Relaxed structures: Fm-3m Au(111) on P63/mmc MnAs(10-10)

12 cells of Au(111) on 4 of MnAs(10-10), with [10-1] along [0001]; the film is strained by −1.1% and −2.2% in the plane and +2.3% along its normal. The learned potential PET-MAD placed the film on the substrate, for up to three pairs of terminations. DFT then relaxed up to 6 Å on each side of the interface, with the rest of the substrate held and the rest of the film rigid, and the same atoms of each slab alone.

The interface (As32Au60Mn32), relaxed in r2SCAN+rVV10:
124
Lattice="0 5.6858 0 -14.944 0 0 0 0 38.4" pbc="T T F"
As -11.208 1.421 7.383
As -7.472 1.421 7.383
As -3.736 1.421 7.383
As 0 1.421 7.383
Mn -13.076 0 8.462
Mn -9.34 0 8.462
Mn -5.604 0 8.462
Mn -1.868 0 8.462
Mn -13.076 2.843 8.462
Mn -9.34 2.843 8.462
Mn -5.604 2.843 8.462
Mn -1.868 2.843 8.462
As -11.208 4.264 9.54
As -7.472 4.264 9.54
As -3.736 4.264 9.54
As 0 4.264 9.54
As -13.076 1.421 10.619
As -9.34 1.421 10.619
As -5.604 1.421 10.619
As -1.868 1.421 10.619
Mn -11.208 0 11.697
Mn -7.472 0 11.697
Mn -3.736 0 11.697
Mn 0 0 11.697
Mn -11.208 2.843 11.697
Mn -7.472 2.843 11.697
Mn -3.736 2.843 11.697
Mn 0 2.843 11.697
As -13.076 4.264 12.776
As -9.34 4.264 12.776
As -5.604 4.264 12.776
As -1.868 4.264 12.776
As -11.208 1.421 13.854
As -7.472 1.421 13.854
As -3.736 1.421 13.854
As 0 1.421 13.854
Mn -5.606 0.018 14.93
Mn -1.858 0.007 14.926
Mn -13.081 2.826 14.926
Mn -9.326 2.836 14.925
Mn -1.892 2.849 14.927
Mn -5.594 2.861 14.929
Mn -13.064 5.668 14.928
Mn -9.367 5.68 14.923
As -11.206 4.2 15.985
As -0.008 4.237 15.97
As -7.48 4.297 15.971
As -3.734 4.323 15.99
As -13.072 1.393 17.108
As -9.356 1.407 17.105
As -1.883 1.431 17.109
As -5.602 1.456 17.111
Mn -0.014 0.006 18.09
Mn -7.5 2.841 18.084
Mn -3.703 2.903 18.11
Mn -11.186 5.62 18.093
Mn -7.487 0.046 18.177
Mn -0.02 2.803 18.166
Mn -3.762 0.118 18.298
Mn -11.225 2.715 18.308
As -13.101 4.25 18.99
As -5.632 4.266 18.992
As -9.329 4.213 19.073
As -1.85 4.329 19.074
Au -5.929 0.624 20.686
Au -0.835 0.682 20.748
Au -10.897 0.879 20.667
Au -3.426 1.944 20.684
Au -8.307 2.134 20.727
Au -13.405 2.201 20.686
Au -10.883 3.594 21.203
Au -3.413 4.907 21.204
Au -5.847 3.36 21.3
Au -0.938 3.402 21.255
Au -13.312 5.148 21.301
Au -8.407 5.101 21.263
Au -7.534 0.74 23.508
Au -2.55 0.715 23.456
Au -10.022 2.099 23.451
Au -0.061 2.075 23.502
Au -12.552 3.533 23.527
Au -7.587 3.547 23.543
Au -5.081 4.969 23.528
Au -0.113 4.954 23.542
Au -12.513 0.748 23.562
Au -5.042 2.068 23.558
Au -2.608 3.513 23.559
Au -10.081 4.987 23.558
Au -14.238 0.698 25.939
Au -9.257 0.698 25.939
Au -4.275 0.698 25.939
Au -11.747 2.119 25.939
Au -6.766 2.119 25.939
Au -1.785 2.119 25.939
Au -14.238 3.541 25.939
Au -9.257 3.541 25.939
Au -4.275 3.541 25.939
Au -11.747 4.962 25.939
Au -6.766 4.962 25.939
Au -1.785 4.962 25.939
Au -10.915 0.695 28.371
Au -5.934 0.695 28.371
Au -0.953 0.695 28.371
Au -13.406 2.116 28.371
Au -8.425 2.116 28.371
Au -3.443 2.116 28.371
Au -10.915 3.538 28.371
Au -5.934 3.538 28.371
Au -0.953 3.538 28.371
Au -13.406 4.959 28.371
Au -8.425 4.959 28.371
Au -3.443 4.959 28.371
Au -12.574 0.699 30.865
Au -7.592 0.699 30.865
Au -2.611 0.699 30.865
Au -10.083 2.12 30.865
Au -5.102 2.12 30.865
Au -0.121 2.12 30.865
Au -12.574 3.542 30.865
Au -7.592 3.542 30.865
Au -2.611 3.542 30.865
Au -10.083 4.963 30.865
Au -5.102 4.963 30.865
Au -0.121 4.963 30.865

The strained slab of Fm-3m Au(111) alone (Au60), relaxed in r2SCAN+rVV10:
60
Lattice="0 5.6858 0 -14.944 0 0 0 0 23.04" pbc="T T F"
Au -10.496 0.727 6.69
Au -5.514 0.727 6.69
Au -0.533 0.727 6.691
Au -12.986 2.148 6.691
Au -8.005 2.149 6.69
Au -3.024 2.149 6.69
Au -10.496 3.57 6.69
Au -5.514 3.57 6.69
Au -0.533 3.57 6.691
Au -12.986 4.991 6.69
Au -8.005 4.992 6.69
Au -3.024 4.992 6.69
Au -12.15 0.732 9.127
Au -7.169 0.733 9.127
Au -2.188 0.733 9.127
Au -14.641 2.154 9.127
Au -9.66 2.154 9.127
Au -4.679 2.155 9.127
Au -12.15 3.575 9.127
Au -7.169 3.576 9.127
Au -2.188 3.576 9.127
Au -14.641 4.997 9.127
Au -9.66 4.997 9.127
Au -4.679 4.998 9.127
Au -13.827 0.74 11.522
Au -8.845 0.74 11.522
Au -3.864 0.74 11.522
Au -11.336 2.161 11.522
Au -6.355 2.161 11.522
Au -1.373 2.161 11.522
Au -13.827 3.582 11.522
Au -8.845 3.582 11.522
Au -3.864 3.582 11.522
Au -11.336 5.004 11.522
Au -6.355 5.004 11.522
Au -1.373 5.004 11.522
Au -10.504 0.736 13.954
Au -5.523 0.736 13.954
Au -0.541 0.736 13.954
Au -12.995 2.158 13.954
Au -8.013 2.158 13.954
Au -3.032 2.158 13.954
Au -10.504 3.579 13.954
Au -5.523 3.579 13.954
Au -0.541 3.579 13.954
Au -12.995 5.001 13.954
Au -8.013 5.001 13.954
Au -3.032 5.001 13.954
Au -12.162 0.74 16.447
Au -7.181 0.74 16.447
Au -2.2 0.74 16.447
Au -14.653 2.162 16.447
Au -9.672 2.162 16.447
Au -4.691 2.162 16.447
Au -12.162 3.583 16.447
Au -7.181 3.583 16.447
Au -2.2 3.583 16.447
Au -14.653 5.005 16.447
Au -9.672 5.005 16.447
Au -4.691 5.005 16.447
